Relaxed point defects in TeZnGeO6 (P-31c)

Each is one defect in a periodic cell, named by the atoms that it adds and removes. Nearby atoms may have rearranged, and its site needn't be the most stable one. Unless it was free, the lattice is the bulk crystal's, which may come from another functional.

Te in place of one Ge atom (Ge7O48Te9Zn8, charge +2), loosely relaxed in r2SCAN:
72
Lattice="-9.8504 0 0 -4.9252 -8.5307 0 -4.9252 0 8.5851" pbc="T T T"
O -13.143 -8.464 1.067
O -8.232 -8.439 1.06
O -10.725 -7.152 1.069
O -5.807 -7.201 1.08
O -13.071 -5.721 1.066
O -8.088 -5.732 1.058
O -10.72 -4.166 1.074
O -5.775 -4.141 1.058
O -8.306 -2.934 1.055
O -3.35 -2.915 1.058
O -10.582 -1.446 1.06
O -5.635 -1.43 1.078
Te -12.313 -7.111 2.144
Ge -7.388 -7.125 2.146
Zn -9.766 -5.632 2.146
Zn -5.01 -5.632 2.145
Ge -9.863 -2.836 2.145
Ge -4.91 -2.837 2.145
Zn -2.46 -1.424 2.147
Zn -7.385 -1.53 2.15
O -11.486 -8.464 3.223
O -16.393 -8.438 3.232
O -8.969 -7.2 3.212
O -13.9 -7.15 3.223
O -11.554 -5.72 3.223
O -6.687 -5.732 3.232
O -13.903 -4.166 3.215
O -8.999 -4.14 3.23
O -11.423 -2.916 3.232
O -6.467 -2.936 3.235
O -9.141 -1.428 3.211
O -4.193 -1.444 3.228
Te -7.388 -4.273 4.3
Te -12.332 -4.21 4.335
Te -9.894 -0.043 4.33
Te -4.861 -0.01 4.33
O -10.567 -7.097 5.35
O -13.206 -5.608 5.342
O -10.705 -4.38 5.348
O -5.812 -1.341 5.342
O -8.247 -0.092 5.336
O -15.492 -7.088 5.358
O -8.291 -5.62 5.362
O -5.774 -4.379 5.363
O -13.052 -2.785 5.383
O -8.111 -2.817 5.351
O -10.757 -1.376 5.388
O -3.273 -0.096 5.387
Zn -12.322 -7.095 6.425
Ge -14.775 -5.689 6.438
Ge -9.85 -5.7 6.438
Zn -14.776 -2.851 6.437
Zn -9.851 -2.879 6.437
Ge -7.391 -1.419 6.392
Zn -17.23 -7.095 6.452
Ge -12.309 -1.419 6.484
O -14.058 -7.086 7.52
O -9.133 -7.096 7.527
O -16.344 -5.608 7.533
O -11.408 -5.62 7.513
O -13.926 -4.378 7.512
O -8.994 -4.379 7.526
O -11.589 -2.816 7.524
O -6.648 -2.784 7.492
O -8.943 -1.376 7.487
O -13.89 -1.34 7.53
O -11.452 -0.091 7.54
O -6.576 -0.096 7.488
Te -7.367 -4.21 8.541
Te -9.805 -0.044 8.546
Te -4.989 -0.01 8.545
Te -12.312 -4.273 8.574

Ge in place of one O atom (Ge9O47Te8Zn8, charge +2), loosely relaxed in r2SCAN:
72
Lattice="-9.8504 0 0 -4.9252 -8.5307 0 -4.9252 0 8.5851" pbc="T T T"
Te -2.568 -4.002 0.118
Te -9.918 -0.188 0.124
Te -4.814 -0.078 0.057
O -10.839 -7.273 1.003
O -8.225 -8.451 1.145
O -5.898 -7.159 1.11
O -13.082 -6.466 1.128
O -8.139 -5.666 1.075
O -10.6 -4.176 1.128
O -5.769 -4.167 1.107
O -8.261 -2.856 1.059
O -3.435 -2.593 1.131
O -5.708 -1.425 1.096
O -10.753 -1.588 1.156
Ge -7.41 -7.055 2.051
Zn -9.821 -5.655 2.148
Zn -4.961 -5.746 2.138
Ge -9.861 -2.894 2.152
Ge -4.924 -2.839 2.165
Zn -7.371 -1.492 2.178
Zn -2.462 -1.382 2.438
Ge -12.267 -7.078 2.593
O -13.837 -4.241 3.095
O -9.111 -1.406 3.14
O -8.953 -4.117 3.239
O -11.482 -8.516 3.258
O -16.378 -8.362 3.343
O -13.921 -7.29 3.26
O -8.97 -7.204 3.26
O -11.512 -5.656 3.279
O -6.711 -5.73 3.295
O -11.402 -2.931 3.301
O -6.443 -2.888 3.252
O -4.265 -1.441 3.278
Te -7.378 -4.162 4.312
Te -12.325 -4.241 4.351
Te -9.798 -0.089 4.362
Te -4.962 -0.052 4.379
Zn -7.37 -7.06 4.881
O -13.204 -5.669 5.331
O -8.29 -5.48 5.341
O -5.752 -4.404 5.345
O -13.08 -2.826 5.346
O -8.116 -2.73 5.34
O -15.404 -7.189 5.435
O -10.564 -7.093 5.394
O -10.73 -4.384 5.374
O -5.841 -1.376 5.393
O -10.783 -1.338 5.438
O -8.189 -0.087 5.392
O -3.338 -0.148 5.37
Ge -14.742 -5.756 6.44
Zn -14.806 -2.94 6.448
Zn -9.886 -2.853 6.381
Ge -9.796 -5.634 6.469
Ge -12.401 -1.451 6.471
Ge -7.377 -1.398 6.459
Zn -12.266 -7.086 6.551
O -8.949 -7.033 7.371
O -16.312 -5.69 7.404
O -13.939 -1.487 7.44
O -11.391 -5.615 7.55
O -13.905 -4.423 7.503
O -9.106 -4.26 7.456
O -11.594 -2.784 7.519
O -6.683 -2.768 7.502
O -8.984 -1.358 7.492
O -14.026 -7.138 7.576
O -11.571 -0.064 7.637
O -6.529 -0.115 7.567
Ge -17.189 -6.989 8.177
Te -12.3 -4.241 8.576

Ge in place of one O atom (Ge9O47Te8Zn8, charge +4), loosely relaxed in r2SCAN:
72
Lattice="-9.8504 0 0 -4.9252 -8.5307 0 -4.9252 0 8.5851" pbc="T T T"
Te -2.471 -4.075 0.038
Te -4.834 -0.111 0.033
Te -9.916 -0.198 0.116
O -11.002 -7.296 1.02
O -8.246 -8.479 1.128
O -5.889 -7.159 1.077
O -12.974 -5.936 1.061
O -8.17 -5.684 1.059
O -10.738 -4.22 1.09
O -5.802 -4.175 1.122
O -8.317 -2.877 1.064
O -3.37 -2.845 1.132
O -10.765 -1.597 1.15
O -5.672 -1.469 1.086
Ge -7.407 -7.074 2.021
Zn -4.985 -5.733 2.144
Zn -9.783 -5.647 2.201
Ge -9.883 -2.871 2.167
Ge -4.919 -2.895 2.19
Zn -7.36 -1.488 2.176
Zn -2.479 -1.404 2.416
Ge -12.226 -7.001 2.547
O -13.892 -7.298 3.106
O -9.103 -1.409 3.142
O -8.969 -7.221 3.239
O -13.863 -4.253 3.177
O -8.994 -4.117 3.238
O -11.489 -8.481 3.253
O -16.364 -8.363 3.315
O -6.742 -5.729 3.287
O -11.458 -5.638 3.318
O -11.396 -2.934 3.298
O -6.46 -2.895 3.262
O -4.258 -1.478 3.253
Te -7.396 -4.168 4.309
Te -9.786 -0.077 4.34
Te -12.303 -4.238 4.372
Te -4.974 -0.063 4.352
Zn -7.382 -7.075 4.838
O -13.179 -5.674 5.339
O -3.349 -0.153 5.347
O -15.399 -7.136 5.394
O -10.557 -7.111 5.404
O -8.278 -5.486 5.386
O -10.683 -4.369 5.416
O -5.775 -4.405 5.371
O -13.051 -2.817 5.356
O -8.134 -2.755 5.373
O -5.845 -1.389 5.375
O -10.753 -1.319 5.445
O -8.196 -0.064 5.392
Ge -14.739 -5.721 6.411
Zn -14.777 -2.907 6.407
Zn -9.87 -2.87 6.448
Ge -7.374 -1.398 6.439
Ge -9.805 -5.683 6.451
Ge -12.379 -1.432 6.452
Zn -12.277 -7.085 6.573
O -8.982 -7.074 7.411
O -13.919 -1.466 7.448
O -16.38 -5.588 7.524
O -13.927 -4.414 7.502
O -11.586 -2.78 7.532
O -6.645 -2.793 7.494
O -8.951 -1.395 7.514
O -14.101 -7.118 7.6
O -11.366 -5.603 7.557
O -8.982 -4.346 7.614
O -6.529 -0.129 7.562
O -11.568 -0.033 7.608
Ge -17.239 -6.995 8.212
Te -12.313 -4.24 8.58

Ge in place of one O atom (Ge9O47Te8Zn8, charge +6), loosely relaxed in r2SCAN:
72
Lattice="-9.8504 0 0 -4.9252 -8.5307 0 -4.9252 0 8.5851" pbc="T T T"
Te -7.382 -4.251 0.002
Te -2.472 -4.071 0.028
Te -4.808 -0.123 0.025
O -5.812 -7.239 1.024
O -8.12 -5.736 1.048
O -8.209 -8.493 1.119
O -10.984 -7.304 1.065
O -12.935 -5.895 1.08
O -10.722 -4.171 1.067
O -5.785 -4.189 1.117
O -8.29 -2.902 1.083
O -3.364 -2.83 1.11
O -10.668 -1.472 1.133
O -5.661 -1.46 1.099
Ge -7.394 -7.105 2.05
Zn -9.78 -5.656 2.139
Zn -4.942 -5.713 2.145
Ge -9.842 -2.878 2.169
Ge -4.919 -2.889 2.186
Zn -7.332 -1.499 2.211
Zn -2.482 -1.42 2.384
Ge -12.196 -6.979 2.607
O -13.886 -7.328 3.033
O -9.087 -1.432 3.134
O -13.85 -4.22 3.178
O -8.99 -4.163 3.231
O -11.476 -8.474 3.299
O -16.383 -8.369 3.289
O -8.962 -7.232 3.252
O -6.705 -5.769 3.271
O -11.427 -5.607 3.347
O -11.378 -2.896 3.278
O -6.447 -2.908 3.282
O -4.242 -1.482 3.267
Te -7.396 -4.204 4.293
Te -9.796 -0.086 4.301
Te -4.949 -0.075 4.35
Te -12.309 -4.187 4.362
Zn -7.366 -7.096 4.854
O -13.206 -5.636 5.3
O -8.171 -2.806 5.349
O -8.211 -0.08 5.338
O -15.38 -7.144 5.366
O -8.287 -5.528 5.408
O -5.796 -4.41 5.382
O -10.704 -4.326 5.416
O -13.067 -2.77 5.391
O -5.81 -1.378 5.434
O -10.755 -1.311 5.425
O -3.369 -0.132 5.433
O -10.511 -7.127 5.474
Ge -7.438 -1.446 6.339
Zn -12.336 -7.034 6.433
Ge -14.755 -5.722 6.401
Ge -9.846 -5.645 6.416
Zn -14.77 -2.91 6.439
Zn -9.901 -2.87 6.474
Ge -12.341 -1.397 6.462
O -16.408 -5.601 7.519
O -11.37 -5.627 7.541
O -13.928 -4.417 7.504
O -6.653 -2.756 7.491
O -8.972 -1.413 7.484
O -6.735 -0.092 7.469
O -14.113 -7.115 7.597
O -8.996 -4.393 7.615
O -11.619 -2.751 7.552
O -13.92 -1.367 7.637
O -11.548 -0.027 7.623
O -9.029 -7.236 7.661
Ge -17.184 -7.005 8.287
Te -5.223 -0.146 8.502

Ge in place of one O atom (Ge9O47Te8Zn8, charge +5, atomic moments summing to 0.8 μB), loosely relaxed in r2SCAN:
72
Lattice="-9.8504 0 0 -4.9252 -8.5307 0 -4.9252 0 8.5851" pbc="T T T"
Te -7.386 -4.24 0
Te -2.47 -4.068 0.037
Te -0.177 -0.174 0.033
Te -4.823 -0.117 0.035
O -10.995 -7.302 1.034
O -5.862 -7.167 1.039
O -8.226 -8.486 1.124
O -12.958 -5.927 1.069
O -8.149 -5.704 1.056
O -10.73 -4.204 1.083
O -5.793 -4.181 1.12
O -8.309 -2.879 1.067
O -3.365 -2.836 1.127
O -10.745 -1.564 1.139
O -5.667 -1.466 1.094
Ge -7.401 -7.087 2.035
Zn -9.778 -5.652 2.187
Zn -4.964 -5.717 2.154
Ge -9.867 -2.873 2.169
Ge -4.917 -2.893 2.191
Zn -7.344 -1.499 2.202
Zn -2.482 -1.412 2.42
Ge -12.212 -6.99 2.568
O -13.891 -7.312 3.069
O -9.099 -1.412 3.127
O -8.966 -7.227 3.243
O -13.852 -4.238 3.182
O -8.989 -4.135 3.235
O -11.483 -8.477 3.271
O -16.365 -8.362 3.293
O -6.726 -5.748 3.283
O -11.443 -5.625 3.33
O -11.386 -2.921 3.297
O -6.454 -2.906 3.272
O -4.254 -1.48 3.262
Te -7.398 -4.185 4.306
Te -9.787 -0.078 4.322
Te -12.3 -4.22 4.374
Te -4.967 -0.067 4.352
Zn -7.374 -7.087 4.838
O -13.191 -5.662 5.322
O -15.391 -7.14 5.383
O -10.54 -7.119 5.431
O -8.28 -5.509 5.402
O -10.686 -4.362 5.42
O -5.781 -4.406 5.374
O -13.056 -2.796 5.375
O -8.155 -2.775 5.359
O -5.833 -1.39 5.396
O -10.751 -1.315 5.434
O -8.2 -0.068 5.37
O -3.354 -0.147 5.377
Ge -14.744 -5.721 6.407
Zn -14.772 -2.909 6.417
Ge -7.406 -1.421 6.394
Zn -12.307 -7.059 6.522
Ge -9.815 -5.683 6.452
Zn -9.884 -2.877 6.46
Ge -12.358 -1.414 6.455
O -9.005 -7.13 7.502
O -16.388 -5.584 7.52
O -13.926 -4.413 7.502
O -11.6 -2.765 7.541
O -6.649 -2.779 7.487
O -13.93 -1.424 7.505
O -8.961 -1.403 7.501
O -6.615 -0.116 7.521
O -14.108 -7.117 7.6
O -11.372 -5.608 7.551
O -8.985 -4.366 7.619
O -11.566 -0.033 7.616
Ge -17.21 -6.991 8.235

Ge in place of one Zn atom (Ge9O48Te8Zn7, charge +2), loosely relaxed in r2SCAN:
72
Lattice="-9.8504 0 0 -4.9252 -8.5307 0 -4.9252 0 8.5851" pbc="T T T"
O -13.16 -8.431 1.078
O -8.229 -8.434 1.061
O -10.751 -7.174 1.059
O -5.771 -7.076 1.122
O -13.154 -5.728 1.125
O -8.112 -5.722 1.079
O -5.701 -4.262 1.12
O -10.721 -4.165 1.062
O -8.268 -2.943 1.065
O -3.36 -2.915 1.078
O -5.655 -1.465 1.057
O -10.559 -1.43 1.063
Ge -12.281 -7.129 2.143
Ge -7.421 -7.129 2.143
Zn -9.85 -5.676 2.144
Ge -4.926 -5.688 2.143
Ge -9.851 -2.844 2.143
Ge -4.925 -2.807 2.144
Zn -7.399 -1.427 2.143
Zn -2.45 -1.427 2.145
O -16.392 -8.43 3.208
O -11.474 -8.434 3.225
O -8.951 -7.174 3.228
O -13.93 -7.075 3.165
O -11.591 -5.72 3.205
O -6.549 -5.727 3.16
O -14 -4.262 3.166
O -8.981 -4.164 3.223
O -11.433 -2.943 3.223
O -6.491 -2.916 3.209
O -4.196 -1.463 3.229
O -9.143 -1.429 3.222
Te -12.286 -4.295 4.312
Te -7.385 -4.226 4.312
Te -9.886 -0.013 4.312
Te -4.923 -0.001 4.298
O -15.513 -7.073 5.348
O -8.251 -5.612 5.333
O -13.043 -2.852 5.345
O -8.251 -0.068 5.33
O -10.566 -7.079 5.36
O -13.217 -5.623 5.351
O -10.678 -4.377 5.36
O -5.771 -4.371 5.357
O -8.109 -2.792 5.362
O -10.76 -1.37 5.358
O -5.829 -1.335 5.366
O -3.311 -0.116 5.359
Zn -17.239 -7.125 6.437
Zn -12.315 -7.102 6.436
Ge -9.837 -5.694 6.421
Zn -14.785 -2.844 6.43
Zn -9.844 -2.844 6.444
Ge -12.314 -1.443 6.435
Ge -7.389 -1.396 6.436
Ge -14.791 -5.694 6.451
O -14.062 -7.079 7.512
O -9.114 -7.071 7.524
O -16.377 -5.611 7.537
O -11.41 -5.623 7.521
O -13.948 -4.377 7.511
O -9.006 -4.37 7.513
O -11.584 -2.851 7.529
O -6.668 -2.791 7.51
O -13.866 -1.37 7.513
O -8.948 -1.335 7.504
O -11.466 -0.116 7.512
O -6.525 -0.068 7.54
Te -12.341 -4.296 8.56
Te -7.393 -4.226 8.561
Te -14.739 -0.014 8.559
Te -9.855 -0.001 8.573

Ge in place of one Te atom (Ge9O48Te7Zn8, charge -2), loosely relaxed in r2SCAN:
72
Lattice="-9.8504 0 0 -4.9252 -8.5307 0 -4.9252 0 8.5851" pbc="T T T"
Te -7.387 -4.265 0
Te -2.462 -4.265 -0.001
O -13.178 -8.414 1.077
O -8.247 -8.428 1.053
O -10.732 -7.177 1.067
O -5.83 -7.197 1.068
O -13.028 -5.705 1.053
O -8.119 -5.702 1.071
O -10.702 -4.18 1.07
O -5.771 -4.155 1.063
O -8.275 -2.931 1.059
O -3.361 -2.925 1.071
O -10.553 -1.45 1.074
O -5.639 -1.455 1.067
Ge -12.341 -7.146 2.105
Ge -7.343 -7.109 2.104
Zn -4.932 -5.729 2.08
Ge -9.869 -2.803 2.106
Zn -7.42 -1.391 2.082
Zn -2.421 -1.407 2.086
Zn -9.849 -5.686 2.186
Ge -4.922 -2.845 2.158
O -16.397 -8.429 3.245
O -11.447 -8.436 3.211
O -8.931 -7.191 3.206
O -11.614 -5.728 3.204
O -6.665 -5.691 3.217
O -13.936 -4.188 3.215
O -9.004 -4.133 3.219
O -11.426 -2.934 3.225
O -6.502 -2.902 3.206
O -4.179 -1.451 3.205
O -13.881 -7.169 3.257
O -9.125 -1.46 3.259
Te -14.782 -8.529 4.291
Te -12.314 -4.279 4.289
Te -7.385 -4.251 4.288
Te -4.917 -0.001 4.288
O -10.574 -7.07 5.323
O -5.818 -1.36 5.325
O -3.302 -0.101 5.335
O -15.519 -7.079 5.375
O -13.196 -5.627 5.374
O -8.272 -5.595 5.356
O -10.695 -4.397 5.361
O -5.764 -4.342 5.365
O -13.033 -2.839 5.363
O -8.084 -2.803 5.376
O -10.768 -1.338 5.376
O -8.251 -0.094 5.371
Ge -14.777 -5.685 6.422
Zn -9.85 -2.844 6.394
Zn -17.278 -7.123 6.496
Zn -12.279 -7.138 6.5
Ge -9.83 -5.727 6.474
Zn -14.766 -2.8 6.503
Ge -12.356 -1.42 6.476
Ge -7.358 -1.385 6.476
O -14.061 -7.075 7.513
O -9.146 -7.08 7.506
O -16.339 -5.604 7.509
O -11.424 -5.598 7.521
O -13.928 -4.375 7.516
O -8.996 -4.35 7.51
O -11.58 -2.829 7.509
O -6.672 -2.826 7.527
O -8.967 -1.352 7.513
O -13.869 -1.332 7.513
O -11.452 -0.102 7.528
O -6.521 -0.116 7.505
Te -9.849 0 8.584
Ge -4.924 0 8.583

Ge in place of one Te atom (Ge9O48Te7Zn8, charge -1, atomic moments summing to 0.9 μB), relaxed in r2SCAN:
72
Lattice="-9.8504 0 0 -4.9252 -8.5307 0 -4.9252 0 8.5851" pbc="T T T"
O -8.238 -8.429 1.047
O -13.032 -5.718 1.043
O -13.179 -8.414 1.071
O -10.735 -7.179 1.068
O -5.823 -7.207 1.064
O -8.115 -5.705 1.068
O -10.701 -4.177 1.069
O -5.772 -4.159 1.066
O -8.279 -2.927 1.06
O -3.358 -2.924 1.072
O -5.638 -1.453 1.069
O -10.546 -1.441 1.082
Ge -12.325 -7.132 2.115
Ge -7.349 -7.108 2.109
Zn -4.932 -5.722 2.084
Ge -9.862 -2.827 2.121
Zn -7.411 -1.4 2.091
Zn -2.434 -1.412 2.098
Zn -9.845 -5.687 2.18
Ge -4.924 -2.846 2.155
O -16.396 -8.43 3.237
O -11.452 -8.434 3.217
O -13.882 -7.183 3.234
O -8.933 -7.192 3.205
O -11.608 -5.723 3.207
O -6.662 -5.695 3.217
O -13.936 -4.191 3.212
O -9 -4.144 3.222
O -11.424 -2.931 3.225
O -6.499 -2.9 3.213
O -9.133 -1.456 3.241
O -4.184 -1.454 3.212
Te -14.787 -8.528 4.297
Te -12.318 -4.274 4.291
Te -7.381 -4.255 4.292
Te -4.912 -0.002 4.285
O -10.566 -7.074 5.341
O -5.816 -1.347 5.347
O -3.303 -0.099 5.343
O -15.514 -7.075 5.368
O -13.199 -5.63 5.367
O -8.275 -5.6 5.356
O -10.698 -4.386 5.358
O -5.762 -4.339 5.369
O -13.037 -2.834 5.363
O -8.091 -2.806 5.374
O -10.766 -1.338 5.375
O -8.247 -0.095 5.364
Ge -14.775 -5.684 6.424
Zn -9.853 -2.843 6.399
Zn -17.264 -7.118 6.484
Zn -12.287 -7.13 6.491
Ge -9.837 -5.702 6.459
Zn -14.766 -2.808 6.498
Ge -12.35 -1.422 6.471
Ge -7.373 -1.398 6.465
O -14.061 -7.077 7.511
O -9.153 -7.089 7.498
O -16.34 -5.605 7.508
O -11.419 -5.604 7.521
O -13.927 -4.371 7.515
O -8.998 -4.353 7.512
O -11.583 -2.824 7.512
O -6.667 -2.812 7.537
O -8.965 -1.351 7.513
O -13.876 -1.323 7.517
O -11.461 -0.1 7.533
O -6.52 -0.116 7.51
Te -12.312 -4.265 8.582
Te -7.387 -4.265 8.582
Te -9.849 0 8.582
Ge -4.925 -0.001 8.584
